Relaxed structures: Sc on AlSb(110)

The contact is strained to fit the semiconductor's face, in one or more orientations, and the learned potential PET-MAD chose the terminations. DFT then relaxed each cell, with the semiconductor's middle held.

A periodic cell with two interfaces (Al34Sb37Sc48), relaxed in r2SCAN:
119
Lattice="4.3701 6.1803 0 -8.7402 6.1803 0 3.1388 -2.5877 38.5431" pbc="T T T"
Al 0 0 1.093
Sb -2.185 1.545 1.093
Al -4.37 6.18 1.093
Al 0 6.18 1.093
Sb -6.555 7.725 1.093
Sb -2.185 7.725 1.093
Al -2.185 3.09 3.278
Al 2.185 3.09 3.278
Sb -4.37 4.635 3.278
Sb 0 4.635 3.278
Al -2.185 9.27 3.278
Sb -4.37 10.816 3.278
Al 0 0 5.463
Sb -2.185 1.545 5.463
Al -4.37 6.18 5.463
Al 0 6.18 5.463
Sb -6.555 7.725 5.463
Sb -2.185 7.725 5.463
Al -2.259 3.213 7.486
Sb -0.017 4.673 7.588
Al 2.193 3.022 7.664
Sb -4.381 4.777 7.737
Al -2.152 9.309 7.739
Sb -4.393 10.792 7.732
Sb -1.956 1.394 9.408
Sb 2.184 1.664 10.048
Al 2.688 4.85 10.003
Al -3.01 5.078 10.142
Sc -0.22 3.565 10.191
Al 0.146 6.261 10.188
Sb -1.541 8.643 10.4
Al -3.96 7.598 11.13
Sc -5.618 5.332 11.5
Sc -0.209 0.598 11.585
Sc -3.19 2.599 11.772
Sc 2.738 3.569 12.555
Sc -1.564 5.762 12.601
Sb 1.401 6.25 13.038
Sb -0.34 2.979 13.174
Sc -2.262 8.869 13.296
Sb 5.235 5.173 13.593
Al -4.649 7.334 13.579
Sb -4.011 4.308 13.777
Sc 1.623 1.558 14.934
Sc -0.057 7.67 15.264
Sc 0.92 4.529 15.352
Sc 3.168 6.605 15.447
Sc 4.185 3.295 15.642
Sc -2.012 3.579 15.711
Sc -2.924 6.622 15.698
Sc -5.819 4.965 15.78
Sc 0.108 2.351 17.757
Sc 0.855 -0.745 17.885
Sc -0.84 5.539 17.921
Sc -1.972 8.68 17.879
Sc -5.385 7.545 17.982
Sc 2.306 4.588 18.127
Sc 1.329 7.763 18.092
Sc -3.862 4.721 18.298
Sc 3.545 6.531 20.231
Sc 4.623 3.37 20.261
Sc -1.736 3.494 20.407
Sc 1.457 2.566 20.57
Sc -6.059 5.729 20.552
Sc -2.775 6.606 20.663
Sc 0.406 5.779 20.778
Sc -0.475 8.93 20.756
Sc 2.653 4.465 22.619
Sc 1.772 7.643 22.795
Sc 3.747 1.55 22.863
Sc -2.503 9.98 23.02
Sc 0.441 0.716 23.065
Sc -3.736 4.615 23.224
Sc -0.512 3.773 23.294
Sc -1.183 6.956 23.562
Sb 2.483 -0.184 24.907
Al 1.693 2.704 25.032
Sc 1.35 5.594 25.222
Sb -3.27 8.107 25.189
Al -3.672 2.361 25.309
Sc 4.245 4.491 25.301
Sc -1.004 1.86 25.868
Sb -1.319 5.022 26.226
Sc -1.399 9.947 26.473
Al 2.971 5.447 27.539
Sc 1.232 0.407 27.612
Sc -3.289 6.909 27.746
Sc 0.838 3.636 27.908
Sc 0.561 6.831 27.894
Sc -3.045 3.681 28.122
Al 5.072 3.84 28.133
Al -5.428 5.252 28.786
Sb -1.148 1.707 28.887
Sb 3.154 2.088 28.934
Sb -1.271 8.51 29.087
Sb 0.94 -0.837 30.736
Sb -3.323 5.285 30.741
Sb 0.905 5.277 30.695
Al -1.145 3.571 30.875
Al 3.102 3.728 30.996
Al -5.62 3.851 31.224
Al 0.954 0.502 33.08
Sb -1.231 2.048 33.08
Sb 3.139 2.048 33.08
Al -3.416 6.683 33.08
Al 0.954 6.683 33.08
Sb -1.231 8.228 33.08
Al -1.231 3.593 35.266
Al 3.139 3.593 35.266
Sb -3.416 5.138 35.266
Sb 0.954 5.138 35.266
Sb 5.324 5.138 35.266
Al -1.231 9.773 35.266
Al 0.954 0.502 37.451
Sb -1.231 2.048 37.451
Sb 3.139 2.048 37.451
Al -3.416 6.683 37.451
Al 0.954 6.683 37.451
Sb -1.231 8.228 37.451

A periodic cell with two interfaces (Al48Sb54Sc67), relaxed in r2SCAN:
169
Lattice="8.7402 0 0 0 12.3606 0 0.6561 -4.9683 42.5093" pbc="T T T"
Al 4.37 0 1.093
Al 8.74 0 1.093
Sb 2.185 1.545 1.093
Sb 6.555 1.545 1.093
Al 4.37 6.18 1.093
Al 8.74 6.18 1.093
Sb 2.185 7.725 1.093
Sb 6.555 7.725 1.093
Al 2.185 3.09 3.278
Al 6.555 3.09 3.278
Sb 4.37 4.635 3.278
Sb 8.74 4.635 3.278
Al 2.185 9.27 3.278
Al 6.555 9.27 3.278
Sb 4.37 10.816 3.278
Sb 8.74 10.816 3.278
Al 4.37 0 5.463
Al 8.74 0 5.463
Sb 2.185 1.545 5.463
Sb 6.555 1.545 5.463
Al 4.37 6.18 5.463
Al 8.74 6.18 5.463
Sb 2.185 7.725 5.463
Sb 6.555 7.725 5.463
Al 2.187 3.102 7.636
Al 6.56 3.158 7.609
Sb 4.354 4.657 7.644
Al 6.551 9.241 7.648
Sb 4.361 10.783 7.63
Sb 8.734 10.796 7.636
Sb 8.765 4.669 7.68
Al 2.173 9.234 7.689
Al 8.747 0.068 9.75
Sb 6.53 1.552 9.733
Al 4.368 -0.01 9.786
Sb 2.205 1.558 9.807
Sb 6.555 7.644 9.793
Al 4.335 6.138 9.876
Sb 2.181 7.741 9.948
Al 8.758 6.124 9.957
Sb 8.707 -1.391 11.938
Al 6.647 9.3 11.854
Al 6.516 2.958 11.961
Al 2.187 9.513 12.009
Sb 4.503 10.886 12.002
Al 2.108 2.91 12.115
Sb 4.214 4.636 12.108
Sb 8.729 4.583 12.191
Sb 6.942 7.749 13.962
Sc 4.059 6.975 14.123
Sb 2.228 1.185 14.221
Sc 6.31 4.789 14.162
Al 4.658 -0.13 14.35
Al 8.749 -0.641 14.554
Sb 6.715 1.896 14.587
Sb 1.871 8.858 14.612
Sc 0.466 6.091 14.762
Al 4.132 5.076 16.444
Sc 2.939 -1.163 16.522
Sc 3.959 2.102 16.52
Sc 6.219 6.812 16.504
Sc 0.61 1.437 16.647
Sc 8.446 9.56 16.604
Sc 6.404 -0.131 16.712
Sc 7.234 3.804 16.876
Al 1.669 4.231 17.032
Sc 2.892 7.675 17.014
Sb 5.313 9.478 17.207
Sb 8.869 6.604 17.571
Sc 1.06 -0.729 19.136
Sc 4.298 0.356 19.231
Sc 5.047 3.901 19.191
Sc 7.368 1.562 19.308
Sc 1.91 2.54 19.345
Sc 6.799 -1.839 19.534
Sc 5.928 7.176 19.509
Sc 2.608 5.957 19.551
Sc 3.547 9.434 19.572
Sc 8.263 4.736 19.687
Sc 0.52 8.456 19.673
Sc 0.641 1.163 21.915
Sc 3.891 2.289 21.862
Sc 3.081 -1.002 21.963
Sc 6.236 0.057 21.973
Sc 4.7 5.68 22.017
Sc 8.731 -2.119 22.113
Sc 6.972 3.373 22.053
Sc 1.506 4.501 22.1
Sc 7.892 6.827 22.071
Sc 5.536 9.078 22.107
Sc 2.349 7.938 22.151
Sc 1.994 2.494 24.42
Sc 8.185 4.843 24.503
Sc 3.584 -2.873 24.618
Sc 6.782 -1.734 24.596
Sc 4.426 0.426 24.62
Sc 5.034 3.784 24.579
Sc 2.688 6.085 24.594
Sc 5.851 7.125 24.622
Sc 1.262 -0.723 24.664
Sc 7.566 1.532 24.668
Sc 9.045 8.301 24.659
Sc 1.365 4.246 26.733
Sc 5.677 9.123 27.053
Sc 8.739 -2.096 27.221
Sc 0.842 1.112 27.219
Sc 3.949 2.311 27.179
Sc 4.505 5.615 27.184
Sc 7.954 6.692 27.16
Sc 2.396 8.235 27.222
Sc 6.935 3.388 27.262
Sc 3.343 -0.916 27.414
Sc 6.391 0.003 27.444
Sb 1.775 5.988 28.928
Sb 5.865 7.251 29.334
Sb 1.986 -2.316 29.623
Sc 2.181 3.151 29.561
Sb 8.267 2.156 29.652
Sc 5.165 -2.156 30.041
Sc 8.468 8.352 29.983
Sc 5.451 1.789 30.054
Sc 7.923 4.998 30.093
Sc 8.188 -0.658 30.197
Sc 4.7 4.773 30.263
Sc 2.715 0.33 30.62
Sc 3.176 7.539 30.803
Al 3.545 2.824 32.01
Sc 6.426 7.233 32.195
Al 7.115 -2.313 32.272
Sb 5.252 -0.122 32.32
Al 6.298 3.878 32.314
Sb 0.642 6.45 32.27
Sc 0.56 2.768 32.377
Sc 1.251 -2.938 32.523
Al 4.328 -2.965 32.653
Sb 0.777 -0.172 32.772
Sb 4.107 5.641 33.019
Sb 7.321 -3.375 34.803
Al 4.987 1.111 34.769
Sb 2.793 2.744 34.771
Sb 7.11 2.828 34.773
Al 0.693 7.318 34.82
Sb 2.905 -3.399 34.947
Al 5.048 7.351 34.856
Al 0.582 1.244 34.973
Al 2.841 -1.878 37.047
Al 7.211 -1.878 37.047
Sb 0.656 -0.333 37.047
Sb 5.026 -0.333 37.047
Al 2.841 4.302 37.047
Al 7.211 4.302 37.047
Sb 0.656 5.847 37.047
Sb 5.026 5.847 37.047
Sb 2.841 -3.423 39.232
Sb 7.211 -3.423 39.232
Al 0.656 1.212 39.232
Al 5.026 1.212 39.232
Sb 2.841 2.757 39.232
Sb 7.211 2.757 39.232
Al 0.656 7.392 39.232
Al 5.026 7.392 39.232
Al 2.841 -1.878 41.417
Al 7.211 -1.878 41.417
Sb 0.656 -0.333 41.417
Sb 5.026 -0.333 41.417
Al 2.841 4.302 41.417
Al 7.211 4.302 41.417
Sb 0.656 5.847 41.417
Sb 5.026 5.847 41.417

A periodic cell with two interfaces (Al36Sb40Sc43), relaxed in r2SCAN:
119
Lattice="4.3701 6.1803 0 -8.7402 6.1803 0 -0.8997 -3.2322 39.0973" pbc="T T T"
Al 0 0 1.093
Sb -2.185 1.545 1.093
Al -4.37 6.18 1.093
Al 0 6.18 1.093
Sb -6.555 7.725 1.093
Sb -2.185 7.725 1.093
Al -2.185 3.09 3.278
Al 2.185 3.09 3.278
Sb -4.37 4.635 3.278
Sb 0 4.635 3.278
Al -2.185 9.27 3.278
Sb -4.37 10.816 3.278
Al 0 0 5.463
Sb -2.185 1.545 5.463
Al -4.37 6.18 5.463
Al 0 6.18 5.463
Sb -6.555 7.725 5.463
Sb -2.185 7.725 5.463
Al -2.169 3.153 7.566
Sb -4.376 4.615 7.587
Sb -4.383 10.781 7.599
Al 2.189 3.03 7.726
Sb 0.025 4.653 7.668
Al -2.204 9.256 7.697
Al 0.004 -0.002 9.735
Sb -2.181 1.589 9.682
Al -4.339 6.24 9.656
Al -0.066 6.26 9.826
Sb -6.557 7.729 10.008
Sb -2.204 7.931 10.047
Sb 3.566 4.59 11.706
Al -1.887 2.975 11.938
Sb -4.152 4.833 11.965
Sb -0.002 5.022 12.241
Sc -4.479 7.901 12.248
Al -6.862 4.296 12.289
Sc -4.354 1.831 12.947
Al -7.629 6.816 12.996
Al -1.678 0.649 13.425
Sc -2.207 5.777 14.243
Sc -0.162 2.904 14.281
Sb -2.468 8.679 14.464
Sb -6.063 8.421 14.593
Sc -5.539 5.265 14.658
Sc -4.45 10.931 14.667
Al 0.656 5.627 14.992
Sb -3.016 3.22 15.178
Sc -1.89 0.956 16.557
Sc 1.192 0.902 16.679
Sc -4.206 7.498 16.693
Sc -0.748 7.667 16.664
Sc 2.365 3.975 17.016
Sc -0.852 4.291 17.047
Sc -7.228 4.118 17.249
Sc -4.069 4.501 17.502
Sc -0.417 -0.266 19.236
Sc 0.744 6.029 19.168
Sc -5.916 6.137 19.325
Sc -2.488 6.192 19.251
Sc -2.245 2.724 19.565
Sc 0.979 2.693 19.569
Sc -4.482 8.842 19.578
Sc -5.556 2.738 19.681
Sc -4.114 4.618 21.665
Sc 2.473 4.635 21.747
Sc -0.839 4.659 21.748
Sc -7.42 4.618 21.789
Sc -3.78 1.237 22.048
Sc -0.516 1.362 22.091
Sc -2.773 7.388 22.116
Sc -6.014 7.519 22.16
Sc -5.66 2.939 23.966
Sc -2.423 3.158 24.111
Sc 1.003 3.288 24.103
Sc -4.419 9.269 24.311
Sc -2.105 0.153 24.616
Sc -4.428 5.935 24.645
Sc -1.059 6.031 24.669
Sc -7.682 6.261 24.761
Al -6.04 8.023 26.255
Sc -0.54 2.467 26.547
Sb -6.296 4.18 26.453
Sc -3.976 2.048 26.698
Sb -0.718 -1.557 26.788
Sb -2.837 4.714 26.851
Sb 0.758 5.128 26.887
Sc -3.019 7.665 27.142
Al -7.574 6.384 27.918
Sc -1.144 4.785 29.14
Sb -5.349 7.632 29.059
Sc -5.124 4.612 29.177
Sb -5.211 1.609 29.307
Sb -0.846 1.654 29.291
Al -2.939 0.06 29.359
Al -3.203 6.837 30.402
Sb -7.553 4.892 31.154
Sb 1.4 4.488 31.419
Al -4.987 9.051 31.364
Sb -3.205 4.393 31.48
Al -6.314 2.616 31.552
Al -0.841 3.017 31.569
Al -3.085 -0.142 33.635
Sb -5.27 1.403 33.635
Sb -0.9 1.403 33.635
Al -7.455 6.038 33.635
Al -3.085 6.038 33.635
Sb -5.27 7.583 33.635
Al -5.27 2.948 35.82
Al -0.9 2.948 35.82
Sb -7.455 4.493 35.82
Sb -3.085 4.493 35.82
Sb 1.285 4.493 35.82
Al -5.27 9.128 35.82
Al -3.085 -0.142 38.005
Sb -5.27 1.403 38.005
Sb -0.9 1.403 38.005
Al -7.455 6.038 38.005
Al -3.085 6.038 38.005
Sb -5.27 7.583 38.005
